Relaxed structures from a DFT study of these cases:
- the reaction Zr(C2H5)2* + F* + C2H6(g) → Zr(C2H5)3* + HF(g) at a top Zr atom (originally bonded to already come out onto the surface, 6.4 Å from its site, and has 6 F) on fluorinated monoclinic ZrO2(-111), with 18.0 F per nm²
- the reaction Zr(C2H5)3* + F* → Zr vacancy + ZrF(C2H5)3(g) at a top Zr atom (originally bonded to already come out onto the surface, 6.4 Å from its site, and has 6 F) on fluorinated monoclinic ZrO2(-111), with 18.0 F per nm²
- the reaction Zr* + 4 F* → Zr vacancy + ZrF4(g) at a top Zr atom (originally bonded to already come out onto the surface, 6.4 Å from its site, and has 6 F) on fluorinated monoclinic ZrO2(-111), with 18.0 F per nm²
- the reaction Zr* + 4 F* + 3 C2H6(g) → Zr vacancy + ZrF(C2H5)3(g) + 3 HF(g) at a top Zr atom (originally bonded to already come out onto the surface, 6.4 Å from its site, and has 6 F) on fluorinated monoclinic ZrO2(-111), with 18.0 F per nm²
- the reaction Zr(C2H5)2* + F* + Zn(C2H5)2(g) → Zr(C2H5)3* + ZnF(C2H5)(g) at a top Zr atom (originally bonded to already come out onto the surface, 6.4 Å from its site, and has 6 F) on fluorinated monoclinic ZrO2(-111), with 18.0 F per nm²
- the reaction Zr* + 4 F* + 3 Zn(C2H5)2(g) → Zr vacancy + ZrF(C2H5)3(g) + 3 ZnF(C2H5)(g) at a top Zr atom (originally bonded to already come out onto the surface, 6.4 Å from its site, and has 6 F) on fluorinated monoclinic ZrO2(-111), with 18.0 F per nm²
- a top Zr atom (originally bonded to already come out onto the surface, 6.4 Å from its site, and has 6 F) carrying 2 C2H5 (the surface has 2 F fewer) on fluorinated monoclinic ZrO2(-111), with 18.0 F per nm²
- a top Zr atom (originally bonded to already come out onto the surface, 6.4 Å from its site, and has 6 F) carrying 3 C2H5 (the surface has 3 F fewer) on fluorinated monoclinic ZrO2(-111), with 18.0 F per nm²

They can include metastable forms and reference structures, such as a clean host or a free molecule. Learned potentials proposed many of the starting structures, and made any amorphous part.

A slab (C6F45H15O48Zr36), relaxed in r2SCAN+rVV10 with the first 48 atoms held:
150
Lattice="11.9703 0 0 -4.9808 11.1149 0 0 0 30" pbc="T T F"
F 9.416 1.998 6.005
F 3.769 5.708 6.004
F -1.879 9.416 6
F 6.556 1.361 6.582
F 0.907 5.067 6.582
F 7.224 8.771 6.582
F 2.499 2.951 6.812
F 8.819 6.657 6.812
F 3.168 10.36 6.813
F -0.054 2.424 6.918
F 6.268 6.127 6.92
F 0.618 9.832 6.919
F 1.662 0.015 7.116
F 7.983 3.722 7.116
F 2.332 7.427 7.116
F 10.669 0.321 7.457
F 5.018 4.027 7.457
F -0.633 7.733 7.457
Zr 9.733 2.516 7.792
Zr 4.082 6.221 7.793
Zr -1.568 9.925 7.79
O 4.276 0.652 7.855
O -1.375 4.358 7.854
O 4.945 8.062 7.856
Zr 6.382 0.217 8.083
Zr 0.73 3.923 8.081
Zr 7.05 7.628 8.082
Zr 3.832 2.529 8.253
Zr -1.818 6.235 8.253
Zr 4.502 9.94 8.254
F 8.421 0.907 8.529
F 2.77 4.612 8.528
F -2.88 8.319 8.529
Zr 0.496 0.382 8.725
Zr 6.815 4.087 8.724
Zr 1.165 7.793 8.724
F 1.828 2.098 8.913
F 8.149 5.802 8.914
F 2.499 9.507 8.915
O 5.924 2.207 8.965
O 0.273 5.912 8.964
O 6.593 9.617 8.966
O -0.662 2.122 9.224
O 5.658 5.827 9.225
O 0.008 9.533 9.225
O 8.57 3.279 9.473
O 2.92 6.984 9.473
O -2.73 10.69 9.473
O 3.826 2.956 10.22
O -1.795 6.617 10.199
O 4.52 10.386 10.187
O 6.613 0.237 10.508
O 0.986 3.909 10.546
O 7.344 7.662 10.506
O 0.244 0.29 10.808
O 6.542 4.01 10.837
O 0.891 7.705 10.84
Zr -0.061 5.689 11.144
Zr 6.202 9.439 11.137
Zr 5.502 2.055 11.168
Zr 6.037 6.077 11.316
O 4.925 7.873 11.256
Zr 0.401 9.77 11.339
O 4.223 0.47 11.392
Zr -0.313 2.292 11.352
O 9.659 1.743 11.509
Zr 8.591 3.555 11.544
O -1.361 4.11 11.52
O 4.085 5.441 11.546
Zr 2.96 7.239 11.537
Zr -2.702 10.977 11.531
O -1.582 9.169 11.587
Zr 8.405 0.159 11.717
Zr -2.857 7.569 11.699
Zr 2.8 3.875 11.835
O 8.121 5.635 12.014
O 2.477 9.331 12.032
O 1.77 1.939 12.116
O 7.264 1.973 12.326
O 1.698 5.667 12.341
O -3.989 9.413 12.361
O -1.158 6.636 12.641
O 5.178 10.355 12.664
O 4.512 2.975 12.779
O -0.422 1.524 13.384
O 6.067 6.368 13.375
O 0.536 10.148 13.389
O 3.379 7.517 13.582
O 8.606 3.733 13.685
O -3.209 7.382 13.85
O -2.43 11.061 13.819
O 8.132 0.114 13.88
F 0.848 7.621 13.933
O 2.332 3.703 14.001
Zr 7.776 5.55 14.134
Zr 2.297 9.24 14.164
Zr 1.375 1.815 14.252
F 0.023 5.085 14.299
Zr 10.349 0.109 14.535
Zr 7.726 2.089 14.535
F 6.414 8.819 14.521
F 6.373 3.907 14.636
Zr -1.141 6.908 14.614
Zr -3.461 9.299 14.566
F 5.599 1.452 14.661
Zr 1.922 5.794 14.849
Zr 4.309 3.465 14.873
O -1.429 8.904 14.881
O 4.018 5.435 14.973
Zr -0.613 10.824 14.995
Zr 4.946 7.27 15.052
F -4.515 11.07 15.135
F 4.17 9.381 15.151
O 9.525 1.713 15.309
F 3.242 1.68 15.398
F -2.491 5.621 15.452
F 0.505 2.467 15.822
F 6.777 6.286 15.754
F 2.576 7.586 15.795
F 1.249 10.032 15.77
F 0.233 6.699 16.077
F 1.971 4.751 16.428
F -3.685 8.811 16.386
F 7.309 2.121 16.45
F 5.49 10.901 16.566
F 4.793 3.274 16.693
F -1.08 10.734 16.829
F 4.955 7.547 16.919
H -0.685 4.354 17.048
H 8.714 4.077 17.323
Zr 9.471 1.441 17.635
C 9.467 3.629 17.989
C -1.222 4.452 17.993
H 6.972 0.322 18.175
H -1.402 5.52 18.163
H 3.625 9.46 18.341
H 0.034 1.722 18.636
C 7.895 0.374 18.766
H -0.534 4.116 18.77
H 8.988 3.639 18.986
H 11.359 0.145 19.066
C 11.13 1.222 19.081
C 3.362 10.088 19.197
H 7.651 0.998 19.64
H 2.578 9.558 19.746
H 4.24 10.121 19.847
C 10.889 1.698 20.512
H 10.679 2.769 20.553
H 10.036 1.186 20.965
H -0.221 1.514 21.163

A slab (C6F45H15O48Zr36), relaxed in r2SCAN+rVV10 with the first 48 atoms held:
150
Lattice="11.9703 0 0 -4.9808 11.1149 0 0 0 30" pbc="T T F"
F 9.416 1.998 6.005
F 3.769 5.708 6.004
F -1.879 9.416 6
F 6.556 1.361 6.582
F 0.907 5.067 6.582
F 7.224 8.771 6.582
F 2.499 2.951 6.812
F 8.819 6.657 6.812
F 3.168 10.36 6.813
F -0.054 2.424 6.918
F 6.268 6.127 6.92
F 0.618 9.832 6.919
F 1.662 0.015 7.116
F 7.983 3.722 7.116
F 2.332 7.427 7.116
F 10.669 0.321 7.457
F 5.018 4.027 7.457
F -0.633 7.733 7.457
Zr 9.733 2.516 7.792
Zr 4.082 6.221 7.793
Zr -1.568 9.925 7.79
O 4.276 0.652 7.855
O -1.375 4.358 7.854
O 4.945 8.062 7.856
Zr 6.382 0.217 8.083
Zr 0.73 3.923 8.081
Zr 7.05 7.628 8.082
Zr 3.832 2.529 8.253
Zr -1.818 6.235 8.253
Zr 4.502 9.94 8.254
F 8.421 0.907 8.529
F 2.77 4.612 8.528
F -2.88 8.319 8.529
Zr 0.496 0.382 8.725
Zr 6.815 4.087 8.724
Zr 1.165 7.793 8.724
F 1.828 2.098 8.913
F 8.149 5.802 8.914
F 2.499 9.507 8.915
O 5.924 2.207 8.965
O 0.273 5.912 8.964
O 6.593 9.617 8.966
O -0.662 2.122 9.224
O 5.658 5.827 9.225
O 0.008 9.533 9.225
O 8.57 3.279 9.473
O 2.92 6.984 9.473
O -2.73 10.69 9.473
O 3.837 2.978 10.208
O -1.8 6.628 10.202
O 4.521 10.386 10.192
O 6.625 0.25 10.518
O 0.995 3.912 10.531
O 7.35 7.66 10.517
O 0.242 0.283 10.81
O 6.535 4.008 10.842
O 0.896 7.715 10.837
Zr -0.06 5.699 11.135
Zr 6.203 9.431 11.136
Zr 5.508 2.049 11.163
O 4.926 7.865 11.239
O 4.216 0.457 11.32
Zr -0.32 2.294 11.345
Zr 0.398 9.772 11.332
Zr 6.051 6.075 11.363
O 9.663 1.745 11.504
Zr 8.592 3.581 11.527
O -1.349 4.118 11.477
Zr 2.969 7.248 11.539
Zr -2.699 10.971 11.524
O 4.107 5.43 11.623
O -1.581 9.166 11.618
Zr 8.411 0.174 11.728
Zr -2.872 7.549 11.726
Zr 2.777 3.87 11.801
O 8.117 5.629 12.048
O 2.478 9.343 12.03
O 1.747 1.943 12.105
O 1.698 5.682 12.327
O 7.275 1.993 12.356
O -3.987 9.407 12.378
O -1.147 6.642 12.639
O 4.398 2.833 12.745
O 5.185 10.347 12.674
O -0.424 1.542 13.404
O 6.157 6.508 13.404
O 0.57 10.236 13.373
O 8.747 3.731 13.603
O 3.403 7.566 13.578
O -2.413 11.095 13.809
O 8.176 0.16 13.901
O -3.192 7.37 13.898
F 0.863 7.664 13.927
O 2.324 3.726 13.991
F 6.24 3.976 13.979
Zr 1.392 1.825 14.242
Zr 2.327 9.282 14.158
F 0.035 5.111 14.302
Zr 7.801 5.481 14.255
Zr 10.354 0.116 14.53
Zr 7.786 2.228 14.523
Zr -1.12 6.952 14.6
F 6.415 8.906 14.584
Zr -3.444 9.309 14.562
F 5.723 1.521 14.748
Zr 4.342 3.504 14.759
O 4.024 5.462 14.931
Zr 1.93 5.811 14.852
O -1.403 8.957 14.874
Zr 4.968 7.301 15.034
Zr -0.59 10.871 14.962
F -4.481 11.087 15.123
F 4.167 9.42 15.193
O 9.543 1.763 15.33
F 3.304 1.732 15.372
F -2.424 5.658 15.485
F 7.705 3.798 15.844
F 6.725 6.248 15.797
F 2.586 7.592 15.793
F 1.234 10.006 15.755
F 0.542 2.422 15.864
F 0.235 6.713 16.085
F 1.988 4.769 16.433
F -3.641 8.826 16.392
F 5.064 3.345 16.518
F 5.555 10.991 16.569
H 6.969 1.215 16.665
H -1.151 4.06 16.764
F -0.99 10.823 16.823
F 4.974 7.6 16.906
Zr 9.764 1.715 17.533
C 7.534 1.336 17.607
C -1.425 3.765 17.786
H 3.016 10.312 17.875
H 8.614 4.793 17.961
H 6.989 2.136 18.12
H -0.472 3.702 18.329
H -1.978 5.81 18.342
C 9.605 4.789 18.424
H 1.406 10.758 18.415
C 2.439 11.109 18.355
C 10.732 0.773 19.276
H 7.788 0.079 19.38
H -0.165 0.933 19.363
H 5.52 10.828 19.374
H 9.464 4.596 19.49
H 9.092 2.238 19.603
C 9.898 1.673 20.163
H 10.472 2.469 20.636
H 9.318 1.143 20.919

A slab (C6F45H15O48Zr36), relaxed in r2SCAN+rVV10 with the first 48 atoms held:
150
Lattice="11.9703 0 0 -4.9808 11.1149 0 0 0 30" pbc="T T F"
F 9.416 1.998 6.005
F 3.769 5.708 6.004
F -1.879 9.416 6
F 6.556 1.361 6.582
F 0.907 5.067 6.582
F 7.224 8.771 6.582
F 2.499 2.951 6.812
F 8.819 6.657 6.812
F 3.168 10.36 6.813
F -0.054 2.424 6.918
F 6.268 6.127 6.92
F 0.618 9.832 6.919
F 1.662 0.015 7.116
F 7.983 3.722 7.116
F 2.332 7.427 7.116
F 10.669 0.321 7.457
F 5.018 4.027 7.457
F -0.633 7.733 7.457
Zr 9.733 2.516 7.792
Zr 4.082 6.221 7.793
Zr -1.568 9.925 7.79
O 4.276 0.652 7.855
O -1.375 4.358 7.854
O 4.945 8.062 7.856
Zr 6.382 0.217 8.083
Zr 0.73 3.923 8.081
Zr 7.05 7.628 8.082
Zr 3.832 2.529 8.253
Zr -1.818 6.235 8.253
Zr 4.502 9.94 8.254
F 8.421 0.907 8.529
F 2.77 4.612 8.528
F -2.88 8.319 8.529
Zr 0.496 0.382 8.725
Zr 6.815 4.087 8.724
Zr 1.165 7.793 8.724
F 1.828 2.098 8.913
F 8.149 5.802 8.914
F 2.499 9.507 8.915
O 5.924 2.207 8.965
O 0.273 5.912 8.964
O 6.593 9.617 8.966
O -0.662 2.122 9.224
O 5.658 5.827 9.225
O 0.008 9.533 9.225
O 8.57 3.279 9.473
O 2.92 6.984 9.473
O -2.73 10.69 9.473
O 3.828 2.978 10.216
O -1.801 6.611 10.208
O 4.533 10.396 10.171
O 6.596 0.255 10.491
O 0.995 3.92 10.542
O 7.362 7.649 10.502
O 0.235 0.277 10.813
O 6.542 4.017 10.835
O 0.886 7.698 10.842
Zr -0.053 5.702 11.136
Zr 6.237 9.409 11.103
Zr 5.488 2.052 11.154
O 4.929 7.87 11.184
Zr -0.316 2.29 11.343
Zr 6.038 6.076 11.326
O 4.206 0.467 11.353
Zr 0.368 9.782 11.366
O 9.659 1.741 11.518
Zr 8.601 3.571 11.528
O -1.35 4.108 11.508
Zr 2.968 7.256 11.536
Zr 8.374 0.168 11.647
O 4.099 5.446 11.592
O -1.591 9.16 11.603
Zr -2.72 10.968 11.571
Zr -2.862 7.571 11.739
Zr 2.784 3.874 11.83
O 8.122 5.619 12.041
O 2.426 9.357 11.987
O 1.735 1.955 12.109
O 7.269 2.003 12.317
O 1.718 5.674 12.358
O -4.008 9.38 12.386
O -1.135 6.632 12.649
O 5.133 10.317 12.607
O 4.471 2.906 12.759
O -0.427 1.449 13.382
O 6.136 6.484 13.375
O 0.517 10.213 13.435
O 3.514 7.711 13.529
O 8.712 3.715 13.683
O 8.138 0.123 13.794
O -2.494 11.083 13.753
O -3.174 7.377 13.887
O 2.318 3.66 14.003
F 0.927 7.578 13.962
Zr 2.311 9.291 14.132
Zr 7.808 5.546 14.166
Zr 1.391 1.753 14.25
F 6.351 3.896 14.282
F 0.012 5.02 14.302
Zr 5.379 11.101 14.394
Zr 7.777 2.114 14.467
F 6.35 8.917 14.534
Zr -1.107 6.883 14.612
Zr -3.424 9.305 14.737
F 5.762 1.471 14.785
Zr 4.352 3.441 14.806
O 4.008 5.412 14.821
Zr 1.91 5.683 14.89
O -1.353 8.838 14.91
Zr 4.938 7.245 15.025
Zr -0.614 10.777 15.208
F -4.673 11.022 15.249
F 4.131 9.531 15.314
O 9.495 1.483 15.385
F 3.309 1.7 15.364
F -2.47 5.595 15.49
F 0.499 2.418 15.827
F 6.664 6.047 15.755
F 2.734 7.42 15.777
F 1.219 9.736 15.788
F 0.29 6.615 16.092
F -2.472 10.549 16.186
F 7.824 3.077 16.276
F 8.156 8.34 16.335
F 2.058 4.634 16.463
F 5.014 3.392 16.588
H -0.605 4.482 16.944
F 5.111 7.657 16.868
F 4.803 0.237 16.956
H 11.537 0.28 17.449
Zr 9.67 2.393 17.409
C -1.014 4.114 17.89
H 4.409 9.925 17.863
H 6.343 1.864 18.043
C 10.692 0.55 18.099
H -1.697 4.892 18.267
H 7.292 0.413 18.37
H 0.815 3.101 18.501
C 5.002 10.423 18.633
C 7.008 1.394 18.767
H 11.182 1.093 18.934
C 0.12 3.851 18.884
H 5.701 9.673 19.014
C 8.219 2.279 19.051
H 0.707 4.753 19.082
H 7.909 3.309 19.279
H 4.318 10.681 19.443
H 6.407 1.198 19.66
H -0.259 3.497 19.847
H 8.794 1.925 19.92

A slab (C6F45H15O48Zr36), relaxed in r2SCAN+rVV10 with the first 48 atoms held:
150
Lattice="11.9703 0 0 -4.9808 11.1149 0 0 0 30" pbc="T T F"
F 9.416 1.998 6.005
F 3.769 5.708 6.004
F -1.879 9.416 6
F 6.556 1.361 6.582
F 0.907 5.067 6.582
F 7.224 8.771 6.582
F 2.499 2.951 6.812
F 8.819 6.657 6.812
F 3.168 10.36 6.813
F -0.054 2.424 6.918
F 6.268 6.127 6.92
F 0.618 9.832 6.919
F 1.662 0.015 7.116
F 7.983 3.722 7.116
F 2.332 7.427 7.116
F 10.669 0.321 7.457
F 5.018 4.027 7.457
F -0.633 7.733 7.457
Zr 9.733 2.516 7.792
Zr 4.082 6.221 7.793
Zr -1.568 9.925 7.79
O 4.276 0.652 7.855
O -1.375 4.358 7.854
O 4.945 8.062 7.856
Zr 6.382 0.217 8.083
Zr 0.73 3.923 8.081
Zr 7.05 7.628 8.082
Zr 3.832 2.529 8.253
Zr -1.818 6.235 8.253
Zr 4.502 9.94 8.254
F 8.421 0.907 8.529
F 2.77 4.612 8.528
F -2.88 8.319 8.529
Zr 0.496 0.382 8.725
Zr 6.815 4.087 8.724
Zr 1.165 7.793 8.724
F 1.828 2.098 8.913
F 8.149 5.802 8.914
F 2.499 9.507 8.915
O 5.924 2.207 8.965
O 0.273 5.912 8.964
O 6.593 9.617 8.966
O -0.662 2.122 9.224
O 5.658 5.827 9.225
O 0.008 9.533 9.225
O 8.57 3.279 9.473
O 2.92 6.984 9.473
O -2.73 10.69 9.473
O 3.831 2.98 10.212
O -1.804 6.614 10.208
O 4.53 10.404 10.172
O 6.603 0.252 10.498
O 0.995 3.917 10.539
O 7.36 7.651 10.502
O 0.24 0.278 10.806
O 6.541 4.018 10.839
O 0.888 7.702 10.843
Zr -0.058 5.7 11.136
Zr 6.234 9.412 11.1
Zr 5.499 2.052 11.162
O 4.925 7.871 11.185
O 4.208 0.466 11.347
Zr -0.321 2.29 11.331
Zr 6.04 6.081 11.33
Zr 0.372 9.786 11.365
O 9.664 1.743 11.52
Zr 8.593 3.568 11.538
O -1.351 4.108 11.507
Zr 2.965 7.257 11.534
O 4.104 5.449 11.598
O -1.589 9.162 11.602
Zr -2.715 10.959 11.558
Zr 8.377 0.175 11.67
Zr -2.867 7.574 11.744
Zr 2.792 3.879 11.82
O 8.116 5.625 12.048
O 2.432 9.359 11.998
O 1.745 1.955 12.11
O 7.279 1.999 12.322
O 1.715 5.675 12.351
O -4.005 9.386 12.385
O -1.14 6.641 12.642
O 5.127 10.302 12.605
O 4.455 2.895 12.747
O -0.393 1.395 13.34
O 6.14 6.523 13.38
O 0.524 10.223 13.435
O 3.478 7.67 13.537
O 8.727 3.734 13.685
O 8.168 0.123 13.845
O -2.492 11.102 13.751
O -3.174 7.394 13.898
O 2.316 3.658 13.995
F 0.916 7.579 13.972
Zr 2.307 9.287 14.13
Zr 1.401 1.754 14.193
F 6.337 3.926 14.216
Zr 7.809 5.549 14.175
F 0.008 5.033 14.279
Zr 5.389 11.072 14.4
Zr 7.838 2.138 14.538
Zr -1.11 6.899 14.605
F 6.378 8.966 14.572
F 5.757 1.491 14.752
Zr 4.369 3.433 14.802
O 4.005 5.403 14.839
Zr -3.406 9.327 14.755
Zr 1.909 5.688 14.873
O -1.343 8.86 14.9
Zr 4.931 7.238 15.024
Zr -0.585 10.804 15.215
F 4.126 9.46 15.273
F -4.634 11.1 15.287
O 9.644 1.546 15.351
F 3.276 1.716 15.378
F -2.454 5.595 15.474
F 0.27 2.564 15.688
F 6.658 6.047 15.757
F 2.72 7.396 15.802
F 1.215 9.723 15.791
F 0.261 6.591 16.097
F 7.711 3.064 16.235
F -2.428 10.56 16.203
F 1.987 4.613 16.441
F 8.184 8.362 16.356
F 4.982 3.393 16.594
F 4.872 0.298 16.942
F 5.119 7.656 16.867
H 5.531 10.588 16.927
Zr 10.581 2.501 17.18
H 8.234 5.336 17.693
H 0.841 0.997 17.86
H 8.399 0.979 17.878
H -1.211 5.203 17.871
C 5.063 10.658 17.934
H 4.353 9.829 17.964
C 9.442 0.909 18.22
H 1.039 2.713 18.152
C -1.852 4.379 18.211
C 0.376 1.855 18.366
C 8.706 4.852 18.547
H 5.887 10.426 18.609
H 8.056 4.024 18.838
H -1.355 4.003 19.133
H 9.435 1.116 19.296
H 8.703 5.574 19.369
C 0.306 1.617 19.87
H -0.327 0.762 20.117
H 1.293 1.419 20.3
H -0.105 2.48 20.4

A slab (C6F45H15O48Zr36), relaxed in r2SCAN+rVV10 with the first 48 atoms held:
150
Lattice="11.9703 0 0 -4.9808 11.1149 0 0 0 30" pbc="T T F"
F 9.416 1.998 6.005
F 3.769 5.708 6.004
F -1.879 9.416 6
F 6.556 1.361 6.582
F 0.907 5.067 6.582
F 7.224 8.771 6.582
F 2.499 2.951 6.812
F 8.819 6.657 6.812
F 3.168 10.36 6.813
F -0.054 2.424 6.918
F 6.268 6.127 6.92
F 0.618 9.832 6.919
F 1.662 0.015 7.116
F 7.983 3.722 7.116
F 2.332 7.427 7.116
F 10.669 0.321 7.457
F 5.018 4.027 7.457
F -0.633 7.733 7.457
Zr 9.733 2.516 7.792
Zr 4.082 6.221 7.793
Zr -1.568 9.925 7.79
O 4.276 0.652 7.855
O -1.375 4.358 7.854
O 4.945 8.062 7.856
Zr 6.382 0.217 8.083
Zr 0.73 3.923 8.081
Zr 7.05 7.628 8.082
Zr 3.832 2.529 8.253
Zr -1.818 6.235 8.253
Zr 4.502 9.94 8.254
F 8.421 0.907 8.529
F 2.77 4.612 8.528
F -2.88 8.319 8.529
Zr 0.496 0.382 8.725
Zr 6.815 4.087 8.724
Zr 1.165 7.793 8.724
F 1.828 2.098 8.913
F 8.149 5.802 8.914
F 2.499 9.507 8.915
O 5.924 2.207 8.965
O 0.273 5.912 8.964
O 6.593 9.617 8.966
O -0.662 2.122 9.224
O 5.658 5.827 9.225
O 0.008 9.533 9.225
O 8.57 3.279 9.473
O 2.92 6.984 9.473
O -2.73 10.69 9.473
O 3.842 2.94 10.213
O -1.806 6.657 10.2
O 4.522 10.408 10.201
O 1.008 3.935 10.543
O 7.339 7.628 10.546
O 6.665 0.237 10.557
O 0.232 0.313 10.82
O 6.555 4.004 10.824
O 0.899 7.708 10.845
Zr 6.201 9.438 11.149
Zr 5.548 2.029 11.16
Zr -0.104 5.738 11.167
O 4.249 0.459 11.348
Zr -0.26 2.362 11.279
O -1.403 4.151 11.33
Zr 6.042 6.073 11.343
O 4.915 7.866 11.25
Zr 0.414 9.773 11.356
Zr 8.615 3.537 11.485
Zr 2.968 7.253 11.52
Zr -2.683 10.966 11.523
O 9.757 1.749 11.621
O 4.082 5.437 11.562
O -1.569 9.153 11.592
Zr 8.463 0.147 11.814
Zr 2.823 3.855 11.816
Zr -2.845 7.562 11.776
O 1.766 1.893 12.095
O 8.101 5.562 12.104
O 2.493 9.31 12.063
O -3.981 9.408 12.318
O 7.343 1.998 12.353
O 1.683 5.67 12.363
O 4.543 2.938 12.723
O -1.19 6.599 12.684
O 5.167 10.292 12.703
F -0.206 2.757 13.37
O 6.057 6.449 13.398
O 0.522 10.106 13.397
O 3.307 7.429 13.615
F 8.81 3.718 13.696
O -2.354 11.096 13.749
O 2.46 3.729 13.947
O -3.274 7.451 13.93
O 8.098 0.025 14.001
F 0.77 7.586 14.066
Zr 1.443 1.79 14.238
Zr 7.688 5.544 14.197
Zr 2.213 9.185 14.2
O 0.197 0.208 14.348
Zr -3.525 9.482 14.511
F 0.058 5.244 14.55
Zr 2.066 5.76 14.589
Zr 7.573 2.045 14.658
O 6.538 3.897 14.689
F 6.34 8.858 14.692
O 5.665 1.461 14.829
F 9.766 1.749 14.755
Zr 4.544 3.354 14.797
Zr -1.236 6.989 14.76
Zr 5.262 10.911 14.763
O -1.53 8.991 14.921
O 4.116 5.375 14.962
Zr -0.564 10.886 15.056
Zr 4.91 7.197 15.162
F 3.266 1.646 15.286
F 4.044 9.226 15.32
F 9.395 5.541 15.442
F 6.82 6.452 15.809
F 2.488 7.431 15.814
F 1.197 9.9 15.819
F 1.021 2.523 16.017
F 1.854 4.958 16.409
F -3.746 9.747 16.378
F 7.862 1.954 16.527
F -0.35 6.976 16.454
F 5.502 10.871 16.641
F 3.954 3.407 16.723
F -0.983 10.902 16.906
F 4.841 7.327 17.042
H -1.152 2.718 17.255
Zr 1.997 3.463 18.048
H 0.549 1.091 18.308
C -1.035 2.586 18.335
H 10.158 1.881 18.646
C 0.372 2.104 18.7
H 0.474 5.599 18.666
H -1.264 3.547 18.804
H 5.319 4.006 18.793
H 2.145 5.972 19.031
H 3.945 1.889 19.121
C 1.356 5.222 19.206
C 3.583 2.872 19.462
C 4.748 3.828 19.708
H 0.483 2.034 19.792
H 4.399 4.801 20.063
H 3.028 2.685 20.394
H 5.454 3.449 20.454
C 1.067 5.062 20.696
H 0.286 4.32 20.877
H 1.954 4.739 21.245
H 0.73 5.999 21.151

A slab (C6F45H15O48Zr36), relaxed in r2SCAN+rVV10 with the first 48 atoms held:
150
Lattice="11.9703 0 0 -4.9808 11.1149 0 0 0 30" pbc="T T F"
F 9.416 1.998 6.005
F 3.769 5.708 6.004
F -1.879 9.416 6
F 6.556 1.361 6.582
F 0.907 5.067 6.582
F 7.224 8.771 6.582
F 2.499 2.951 6.812
F 8.819 6.657 6.812
F 3.168 10.36 6.813
F -0.054 2.424 6.918
F 6.268 6.127 6.92
F 0.618 9.832 6.919
F 1.662 0.015 7.116
F 7.983 3.722 7.116
F 2.332 7.427 7.116
F 10.669 0.321 7.457
F 5.018 4.027 7.457
F -0.633 7.733 7.457
Zr 9.733 2.516 7.792
Zr 4.082 6.221 7.793
Zr -1.568 9.925 7.79
O 4.276 0.652 7.855
O -1.375 4.358 7.854
O 4.945 8.062 7.856
Zr 6.382 0.217 8.083
Zr 0.73 3.923 8.081
Zr 7.05 7.628 8.082
Zr 3.832 2.529 8.253
Zr -1.818 6.235 8.253
Zr 4.502 9.94 8.254
F 8.421 0.907 8.529
F 2.77 4.612 8.528
F -2.88 8.319 8.529
Zr 0.496 0.382 8.725
Zr 6.815 4.087 8.724
Zr 1.165 7.793 8.724
F 1.828 2.098 8.913
F 8.149 5.802 8.914
F 2.499 9.507 8.915
O 5.924 2.207 8.965
O 0.273 5.912 8.964
O 6.593 9.617 8.966
O -0.662 2.122 9.224
O 5.658 5.827 9.225
O 0.008 9.533 9.225
O 8.57 3.279 9.473
O 2.92 6.984 9.473
O -2.73 10.69 9.473
O 3.855 2.977 10.193
O -1.806 6.678 10.214
O 4.535 10.393 10.197
O 6.669 0.24 10.547
O 1.015 3.95 10.54
O 7.355 7.626 10.585
O 0.229 0.304 10.819
O 6.554 4.01 10.832
O 0.902 7.713 10.836
Zr 6.233 9.426 11.138
Zr 5.547 2.031 11.162
Zr -0.125 5.746 11.159
O 4.929 7.858 11.246
O 4.237 0.448 11.263
Zr -0.265 2.365 11.279
O -1.408 4.156 11.259
Zr 0.399 9.773 11.348
Zr 6.064 6.062 11.423
Zr 8.609 3.567 11.485
Zr 2.991 7.276 11.491
Zr -2.682 10.988 11.53
O 9.768 1.75 11.625
O -1.566 9.157 11.645
O 4.094 5.437 11.658
Zr 8.458 0.163 11.769
Zr 2.815 3.823 11.783
Zr -2.843 7.543 11.836
O 2.491 9.311 12.04
O 1.742 1.903 12.083
O 8.116 5.579 12.143
O 7.361 1.992 12.342
O -3.968 9.422 12.347
O 1.685 5.706 12.359
O 4.418 2.797 12.671
O -1.161 6.558 12.728
O 5.178 10.262 12.697
F -0.159 2.896 13.337
O 0.539 10.193 13.375
O 6.121 6.548 13.462
F 8.95 3.728 13.597
O 3.326 7.469 13.629
O 2.644 0.086 13.798
O 8.139 0.045 13.91
O 2.46 3.786 13.962
O 6.423 3.924 14.03
O -3.245 7.473 13.998
F 0.781 7.664 14.022
Zr 2.215 9.273 14.164
O 0.171 0.243 14.276
Zr 1.428 1.863 14.292
Zr 7.752 5.441 14.313
Zr 2.138 5.837 14.425
Zr -3.502 9.535 14.513
Zr 7.585 2.135 14.593
F 9.805 1.766 14.683
Zr 4.584 3.408 14.74
Zr 5.255 10.917 14.663
O 5.711 1.499 14.774
Zr -1.195 7.096 14.807
F 6.36 8.927 14.805
F 0.238 5.373 14.903
O -1.512 9.088 14.896
O 4.052 5.404 15.083
Zr 4.954 7.204 15.149
Zr -0.553 10.993 15.059
F 4.028 9.258 15.333
F 3.256 1.815 15.42
F -2.429 5.582 15.417
F 1.198 9.921 15.792
F 0.711 2.483 15.944
F 8.002 3.689 15.855
F 6.772 6.283 15.876
F 2.406 7.287 15.859
F 7.985 1.118 16.352
F -3.728 9.92 16.367
F 5.108 3.407 16.587
F -0.5 7.202 16.579
F 10.33 0.061 16.671
H -1.339 3.682 16.929
F -0.927 10.951 16.91
F 4.947 7.529 17.013
Zr 9.353 1.558 18.037
C 10.402 3.49 17.987
H 8.638 4.778 18.127
H 6.381 0.11 18.367
H 6.942 2.634 18.466
H -0.595 3.364 18.485
H -1.82 5.61 18.475
C 9.619 4.66 18.594
H 5.485 9.474 18.663
C 7.446 1.874 19.085
C 6.545 0.662 19.297
H 11.334 0.52 19.549
H 3.94 9.695 19.471
C 5.009 9.921 19.536
C 10.254 0.308 19.602
H 5.553 0.933 19.671
H 9.45 4.521 19.664
H 7.691 2.366 20.039
H 2.001 11.08 20.016
H 5.389 9.39 20.415
H 9.9 0.738 20.551
